Relaxed structures: monolayer ZrSe2 on As(01-12)

The learned potential PET-MAD placed the sheet on the contact. DFT then relaxed the sheet and the contact's outer planes.

The sheet on a slab of the contact (As24Se8Zr4), relaxed in r2SCAN+rVV10:
36
Lattice="3.7923 0 0 0 13.1369 0 0 0 28.6754" pbc="T T F"
As 0 1.762 7.085
As 1.896 3.486 7.114
As 0 6.141 7.085
As 1.896 7.865 7.114
As 0 10.52 7.085
As 1.896 12.244 7.114
As 1.896 3.519 9.518
As 1.896 7.898 9.518
As 1.896 12.277 9.518
As 0 0.864 9.567
As 0 5.243 9.567
As 0 9.622 9.567
As 0 0.898 12.759
As 1.896 2.622 12.77
As 0 5.277 12.759
As 1.896 7 12.77
As 0 9.656 12.759
As 1.896 11.38 12.77
As 0.002 0.375 15.195
As 1.895 3.121 15.191
As 3.792 4.765 15.187
As 1.895 7.475 15.182
As 3.792 9.119 15.199
As 1.898 11.871 15.192
Se 1.974 1.266 18.468
Se 0.08 4.546 18.51
Se 1.976 7.815 18.504
Se 0.078 11.114 18.455
Zr 0.08 0.167 20.043
Zr 1.974 10.03 20.041
Zr 1.977 3.44 20.07
Zr 0.081 6.74 20.095
Se 0.08 2.331 21.63
Se 1.976 5.626 21.64
Se 0.079 8.941 21.617
Se 1.975 12.205 21.606

The sheet on a slab of the contact (As30Se8Zr4), relaxed in r2SCAN+rVV10:
42
Lattice="3.7923 0 0 0 13.1369 0 0 0 31.4306" pbc="T T F"
As 1.896 0.004 7.123
As 1.896 4.383 7.123
As 1.896 8.762 7.123
As 0 1.728 7.255
As 0 6.107 7.255
As 0 10.486 7.255
As 0 1.762 9.732
As 0 6.141 9.732
As 0 10.52 9.732
As 1.896 3.486 9.78
As 1.896 7.865 9.78
As 1.896 12.244 9.78
As 1.896 3.519 12.454
As 1.896 7.898 12.454
As 1.896 12.277 12.454
As 0 0.864 12.632
As 0 5.243 12.632
As 0 9.622 12.632
As 0 0.898 15.418
As 1.896 2.622 15.423
As 0 5.277 15.418
As 1.896 7 15.423
As 0 9.656 15.418
As 1.896 11.38 15.423
As 0 0.347 17.937
As 1.896 3.092 17.884
As 1.895 7.483 17.894
As 1.896 11.865 17.889
As 3.792 4.707 17.958
As 3.791 9.095 17.953
Se 3.761 6.622 21.207
Se 1.865 9.919 21.216
Se 3.76 0.061 21.257
Se 1.864 3.329 21.253
Zr 3.76 2.25 22.84
Zr 1.864 5.537 22.793
Zr 3.76 8.812 22.787
Zr 1.864 12.091 22.818
Se 1.864 1.143 24.388
Se 3.76 4.455 24.37
Se 1.864 7.724 24.353
Se 3.76 10.984 24.375
